Relaxed structures: amorphous As40Te49.2Se10.8

A learned potential made each cell by melting and quenching, and set its density. DFT then relaxed only the atoms.

A cell of the glass (As32Se9Te39), relaxed in r2SCAN-D3:
80
Lattice="13.7084 0 0 0 13.7084 0 0 0 13.7084" pbc="T T T"
Te 7.899 6.51 0.178
As 7.843 0.694 0.775
Se 5.278 2.997 1.027
As 1.273 3.059 1.177
As 7.691 3.133 1.341
Te 11.985 0.575 1.411
As 0.855 0.583 1.601
As 11.073 6.858 1.639
Te 11.189 4.13 1.696
Te 3.439 7.496 1.694
Te 11.612 10.339 1.651
Te 4.077 12.213 2.453
Te 0.473 10.634 2.919
Te 13.321 6.982 3.057
As 6.542 11.385 3.138
As 6.116 1.029 3.615
As 2.918 5.703 3.577
Te 9.327 6.921 3.606
As 3.448 9.198 3.73
Te 9.963 10.888 3.769
Te 8.171 2.606 3.942
Te 5.385 4.865 4.035
Se 2.576 2.295 4.162
As 12.69 4.81 4.34
Te 6.009 9.097 4.363
Te 12.797 0.613 4.464
As 11.489 8.946 4.923
As 4.792 2.511 5.14
As 10.321 5.052 5.158
As 6.34 12.802 5.205
Se 2.695 7.46 5.261
Te 2.811 12.376 5.616
As 1.369 0.93 5.74
Te 13.477 10.435 5.676
Te 8.784 12.86 6.225
Te 13.552 5.994 6.812
Te 11.614 2.202 6.887
As 0.266 3.316 7.206
Te 8.322 9.177 7.208
As 10.935 8.668 7.32
As 10.881 6.151 7.397
Se 3.234 4.33 7.745
Te 7.773 6.368 7.769
Te 4.865 9.75 7.752
Se 3.703 0.699 8.006
Te 8.01 2.933 7.975
As 4.354 6.482 8.117
As 2.604 12.277 8.265
Te 7.625 0.131 8.554
Te 0.081 12.795 8.621
As 2.706 8.251 8.775
Te 10.37 3.02 9.415
Se 0.305 2.937 9.55
Se 10.637 11.941 9.673
As 12.885 8.681 9.919
As 2.562 3.766 9.972
Se 3.68 1.561 10.211
As 7.227 7.125 10.249
Te 8.354 10.754 10.181
As 4.962 6.154 10.517
Te 5.176 10.306 10.484
As 0.397 10.866 10.543
Te 0.739 6.624 10.606
Te 10.803 5.845 11
As 3.623 8.214 11.072
Te 6.535 1.872 11.175
As 8.27 5.336 11.557
As 11.941 11.494 11.618
Te 11.252 8.517 11.948
Te 12.493 0.435 12.156
Te 9.13 1.331 12.262
Se 2.2 2.363 12.764
As 1.324 0.036 12.856
Te 8.254 11.268 13.063
Te 3.752 11.4 13.443
As 5.56 0.938 13.472
As 13.052 3.854 13.54
Te 0.569 6.224 13.486
Te 1.181 10.395 13.495
Te 6.679 9.042 13.627

A cell of the glass (As32Se8Te39), relaxed in r2SCAN-D3:
79
Lattice="13.6511 0 0 0 13.6511 0 0 0 13.6511" pbc="T T T"
As 7.165 13.504 0.049
Te 6.689 2.482 0.09
Te 5.857 6.405 0.133
As 11.569 12.781 0.091
Te 10.387 1.532 0.403
As 1.932 6.103 0.389
Te 9.772 10.997 0.544
Te 4.038 2.428 0.904
Te 0.367 8.167 0.884
Te 0.293 4.089 0.953
Te 8.233 7.256 1.223
Te 9.898 4.978 1.28
As 5.139 12.976 1.357
Te 5.967 10.438 1.548
Te 2.569 9.569 1.815
Te 1.23 13.477 1.84
As 12.551 12.324 2.342
Te 9.003 0.835 2.673
Te 6.493 4.118 3.443
As 0.77 4.064 3.511
As 4.516 2.352 3.556
Te 2.58 5.918 3.636
Te 10.114 8.082 3.769
Te 5.673 0.002 3.9
Te 11.452 0.461 3.968
Te 9.929 4.397 3.958
Te 5.658 7.697 4.132
As 10.223 10.715 4.183
As 2.008 9.241 4.409
As 12.377 5.374 4.526
As 12.602 7.965 4.535
Se 7.979 11.079 5.005
Te 0.828 11.404 5.366
As 5.887 5.508 5.616
Te 4.323 9.593 5.6
As 3.596 4.584 5.751
As 2.393 13.433 5.81
Te 0.264 1.253 6.363
Te 9.265 1.748 6.585
As 8.444 9.338 6.637
Se 12.067 4.603 6.742
As 10.659 10.505 6.652
Se 12.22 8.676 6.817
Se 1.426 7.34 7.036
Te 5.006 2.185 7.225
As 7.443 3.279 7.682
As 3.198 5.955 7.823
As 9.296 13.241 8.045
Te 6.67 12.918 8.094
Te 12.664 13.051 8.066
As 13.518 5.898 8.325
Te 3.096 13.172 8.394
As 1.585 4.125 8.482
Te 7.072 10.231 8.718
Te 6.603 6.84 9.116
Te 9.318 5.441 9.264
Te 1.576 11.09 9.317
As 10.281 8.16 9.547
As 4.841 3.602 9.627
Te 3.537 9.173 9.796
As 12.21 1.267 9.885
As 7.067 2.465 10.004
Te 11.486 10.61 10.358
Te 9.73 0.588 10.502
Te 11.868 4.655 10.569
As 1.477 3.818 10.944
As 12.215 7.359 10.862
Se 3.489 2.385 11.156
As 6.07 5.495 11.294
As 8.224 4.246 11.354
Se 1.99 6.08 11.592
As 8.929 8.239 11.625
As 9.193 10.756 11.607
Te 0.23 0.988 11.87
Te 5.438 12.692 11.86
Se 3.562 9.274 12.332
As 5.803 10.15 12.573
Se 10.879 7.522 12.868
Te 1.392 12.313 12.996

A cell of the glass (As32Se9Te40), relaxed in r2SCAN-D3:
81
Lattice="13.774 0 0 0 13.774 0 0 0 13.774" pbc="T T T"
As 11.087 0.523 0.054
As 9.615 2.546 0.549
Te 0.729 7.215 0.586
Te 7.203 13.413 0.649
Te 2.537 3.498 0.736
Se 1.262 11.135 1.105
As 8.578 8.494 1.433
Se 3.933 5.523 1.474
Te 7.596 6.008 1.516
Te 12.619 9.619 1.877
Te 0.032 1.135 2.087
As 8.202 1.405 2.275
Te 6.053 2.991 2.315
Te 9.421 11.676 2.37
Te 10.971 3.628 2.563
Se 3.353 0.186 2.703
As 1.98 6.292 2.725
Te 10.684 7.72 2.698
As 1.219 12.661 2.871
As 4.861 12.136 3.017
As 3.252 8.354 3.352
As 11.91 11.72 3.353
Te 11.722 1.339 3.938
As 8.198 5.995 4.087
As 6.788 8.071 4.432
Te 6.461 13.59 4.51
Se 13.411 7.411 4.637
As 8.093 11.525 4.683
Te 6.538 3.994 4.813
Se 4.645 7.113 4.912
Te 1.464 9.331 5.027
Te 3.935 11.107 5.35
As 1.641 2.339 5.528
Te 11.463 10.418 5.542
As 0.708 0.03 5.815
As 3.847 1.433 6.349
Te 12.063 4.595 6.508
Te 9.834 12.45 6.452
As 13.613 6.673 6.891
Te 7.837 8.541 6.868
As 2.835 13.002 6.891
Se 2.139 5.838 6.954
Te 8.983 2.782 7.109
Te 7.29 0.669 7.622
Te 8.003 5.661 7.61
Te 6.262 10.807 7.802
As 1.12 3.017 7.92
Te 13.552 0.746 8.132
As 2.964 7.707 8.272
Te 0.358 10.626 8.412
As 3.292 2.01 8.719
Se 4.66 4.002 8.774
As 11.775 4.543 9.122
Te 10.495 2.288 9.49
Te 10.733 8.18 9.55
As 0.884 8.282 9.507
As 9.695 5.766 9.728
Se 7.542 10.947 10.019
As 6.604 3.213 10.058
Te 11.372 11.947 10.312
As 1.252 12.228 10.276
Te 6.211 0.662 10.426
As 3.378 10.966 10.483
Te 3.717 6.804 10.674
As 5.993 9.222 10.739
Se 0.524 4.822 11.451
As 2.292 8.924 11.456
Te 7.449 7.287 11.837
As 2.443 3.431 11.885
As 11.37 8.094 12.118
Te 9.491 12.992 12.127
Te 12.387 2.111 12.172
Te 13.367 11.59 12.302
Te 1.24 1.078 12.459
Te 6.215 3.796 12.596
Te 10.968 5.566 12.676
As 9.155 9.009 12.817
Te 3.951 11.934 12.861
Te 5.104 1.201 13.069
Te 5.629 9.708 13.27
As 13.422 4.884 13.694

A cell of the glass (As32Se9Te40), relaxed in r2SCAN-D3:
81
Lattice="13.774 0 0 0 13.774 0 0 0 13.774" pbc="T T T"
As 13.282 3.481 0.15
Te 6.233 5.273 0.215
As 5.259 13.364 0.157
Te 0.468 0.06 0.967
As 2.746 5.301 1.184
Te 4.629 7.196 1.359
As 13.403 10.505 1.441
As 3.31 12.584 1.53
Te 12.026 8.262 1.787
As 10.268 4.658 2.091
Se 12.626 4.282 2.353
Se 11.561 11.779 2.351
Te 9.5 2.127 2.49
As 8.355 9.76 2.51
Te 7.988 12.401 2.644
Te 5.507 2.18 2.939
Te 2.051 2.34 3.063
Te 4.851 11.079 3.087
Se 2.815 9.392 3.276
Te 1.596 6.166 3.425
As 10.693 9.805 3.472
Te 7.322 5.41 4.051
As 3.824 7.39 4.062
As 9.852 5.885 4.243
As 7.687 2.778 4.285
Te 7.054 8.975 4.64
As 3.883 3.264 4.688
As 0.51 1.272 4.969
Te 0.468 10.821 5.445
Te 13.361 8.128 5.525
Se 2.037 13.398 5.641
Te 11.172 13.477 5.566
As 10.466 4.013 5.755
Se 12.632 4.925 5.806
Te 7.563 12.756 5.921
Te 4.359 1.279 6.448
Te 9.154 8.325 6.423
As 12.037 11.369 6.803
Te 0.807 2.989 6.974
Te 1.911 7.305 7.05
As 3.425 9.474 7.212
Te 6.563 3.092 7.326
As 9.508 0.503 7.5
Te 5.799 12.209 7.979
Te 9.501 4.747 8.093
Te 11.517 6.906 8.116
Te 4.782 7.405 8.411
As 2.65 1.704 8.452
As 9.57 12.026 8.499
As 3.405 4.035 8.872
Te 7.965 8.606 9.03
As 0.452 9.916 9.023
Te 13.322 12.422 8.996
Se 2.723 10.666 9.17
Se 11.31 1.246 9.319
As 5.664 3.603 9.693
As 7.568 12.075 9.941
Te 10.613 8.776 10.014
Te 12.933 4.506 10.257
As 5.232 1.246 10.394
As 11.05 12.917 10.352
Te 7.806 0.885 10.597
As 1.617 6.287 10.961
Te 0.811 2.421 11.09
Te 4.159 7.546 11.055
As 2.799 4.143 11.27
Te 8.611 5.449 11.265
Te 13.611 9.09 11.462
Te 7.17 8.851 12.307
Se 4.789 11.665 12.27
Se 9.89 3.531 12.361
As 1.116 12.595 12.497
As 11.798 4.989 12.62
Te 4.219 1.752 12.812
As 12.879 11.201 12.836
Te 9.558 10.271 12.914
Te 1.054 6.71 13.513
As 8.293 6.809 13.508
As 2.793 10.982 13.456
Te 8.476 12.675 13.61
Te 11.897 1.241 13.741

A cell of the glass (As32Se8Te39), relaxed in r2SCAN-D3:
79
Lattice="13.6511 0 0 0 13.6511 0 0 0 13.6511" pbc="T T T"
Te 11.866 7.405 0.245
As 4.18 8.362 0.327
Te 7.395 13.01 0.339
Se 12.763 3.662 0.352
Se 9.238 4.548 0.445
Te 0.808 10.168 0.831
Te 3.526 2.612 0.986
Te 0.95 0.504 1.063
Te 10.937 12.122 1.261
As 7.586 3.024 1.351
As 2.464 12.094 1.545
Te 1.625 6.428 1.816
Se 8.463 9.427 1.775
As 11.046 4.073 1.995
Te 5.579 6.93 2.013
As 8.528 11.747 2.412
As 5.131 10.562 2.529
As 11.347 6.461 2.602
Se 9.252 1.103 3.354
As 6.709 8.861 3.358
Se 7.063 4.081 3.494
Te 12.056 9.881 3.489
As 13.557 6.075 3.735
Te 0.737 2.76 3.763
Te 11.787 0.868 3.893
Te 3.542 3.366 3.898
As 1.895 11.827 3.939
As 5.959 12.467 3.91
Te 3.212 9.557 4.021
As 9.894 9.021 4.825
Te 3.703 13.406 4.939
As 8.464 2.751 4.965
Te 0.108 8.409 5.111
Te 2.919 5.562 5.711
Te 9.351 11.449 5.729
Te 10.92 4.503 6.007
Te 6.639 11.165 6.101
As 11.657 1.927 6.31
Te 6.872 1.19 6.432
As 0.403 2.565 6.364
Te 5.238 6.85 6.375
Te 11.184 7.933 6.833
As 6.867 4.828 6.861
As 13.351 4.883 6.976
Te 12.945 12.112 7.02
As 5.151 3.032 7.222
Te 8.503 7.6 7.818
Te 2.285 10.447 7.999
As 10.93 11.108 8.539
Te 2.285 0.982 8.733
As 10.156 13.489 8.762
As 0.898 12.374 9.075
As 13.032 4.223 9.33
As 7.055 4.994 9.343
As 1.505 7.135 9.346
Te 4.644 10.948 9.274
Te 9.316 3.568 9.533
Se 5.387 3.226 9.624
Te 2.017 4.466 9.568
Te 8.164 9.734 9.591
Te 12.603 6.771 9.994
Te 7.912 13.298 10.129
Te 11.936 0.737 10.525
Te 12.257 10.237 10.703
As 5.825 7.883 10.968
As 8.256 2.012 11.338
Te 2.344 1.136 11.498
Se 2.152 8.036 11.486
Te 9.559 8.67 11.694
As 3.832 11.007 11.773
As 3.987 6.627 12.204
Se 7.592 6.896 12.272
Te 4.651 13.505 12.294
As 10.316 1.253 12.508
As 5.817 9.737 12.638
As 9.574 12.527 12.609
Te 13.346 12.152 12.745
As 0.161 5.743 13.397
Te 5.617 4.11 13.577

A cell of the glass (As32Se9Te39), relaxed in r2SCAN-D3:
80
Lattice="13.7084 0 0 0 13.7084 0 0 0 13.7084" pbc="T T T"
As 11.757 0.156 0.489
As 7.397 4.368 0.469
Se 3.763 6.798 0.48
Te 12.982 11.533 1.027
As 5.04 8.635 1.384
Te 8.771 9.136 1.441
As 8.276 1.107 1.476
As 10.523 5.452 1.624
Te 11.28 8.006 1.709
Te 3.151 10.439 1.748
Te 6.594 12.723 1.669
As 10.035 13.187 2.149
Te 1.096 8.682 2.258
Te 12.639 4.11 2.498
Se 3.779 2.419 2.975
Te 6.879 4.826 2.967
As 3.557 0.029 3.253
Te 0.889 13.531 3.287
Te 8.801 2.713 3.512
As 1.541 2.925 3.76
Te 5.481 7.657 3.816
As 13.402 6.139 3.951
Te 8.842 10.436 3.954
Te 11.009 0.662 4.309
Te 2.119 5.32 4.607
As 9.627 7.964 4.881
As 5.76 11.016 5.165
Te 12.36 11.83 5.248
Te 3.298 8.588 5.427
As 1.131 1.21 5.516
Te 6.753 13.443 5.496
Te 13.629 9.187 5.633
As 3.55 0.501 5.701
Te 9.855 4.978 5.898
As 12.339 5.751 6.225
Te 6.628 3.145 6.38
As 7.751 7.817 6.454
Te 3.336 11.715 6.475
As 11.499 8.032 6.635
Te 10.204 11.283 6.907
As 6.64 9.933 7.232
Te 10.13 2.007 7.35
Te 4.102 3.64 7.511
As 4.777 8.276 7.643
Se 0.74 3.406 7.998
Se 1.808 6.784 8.216
Te 6.643 13.223 8.268
As 9.037 7.208 8.514
As 7.164 2.114 8.728
Te 10.752 13.231 8.735
Te 0.002 10.377 8.863
Se 6.997 6.073 9.031
As 0.28 1.323 9.186
As 3.701 9.789 9.3
Te 2.693 0.023 9.397
As 4.845 2.591 9.784
As 0.999 5.062 9.771
Te 12.28 6.067 9.769
As 1.64 8.523 9.889
Te 10.573 3.083 9.964
Te 9.33 9.092 10.364
As 13.613 11.939 10.993
As 7.444 4.934 11.054
Te 7.122 10.637 11.102
As 5.011 4.633 11.25
Te 5.127 8.769 11.307
As 2.377 12.035 11.362
Te 13.525 2.173 11.628
Te 8.936 1.625 11.729
Te 10.258 12.969 12.229
As 12.262 6.687 12.359
Se 12.781 10.274 12.512
Te 2.232 2.208 12.936
Se 11.01 4.758 13.035
Te 7.559 6.735 13.02
Te 5.304 13.095 12.972
Se 0.706 5.913 13.117
Se 5.222 3.514 13.381
As 1.814 8.034 13.49
As 2.687 13.375 13.487
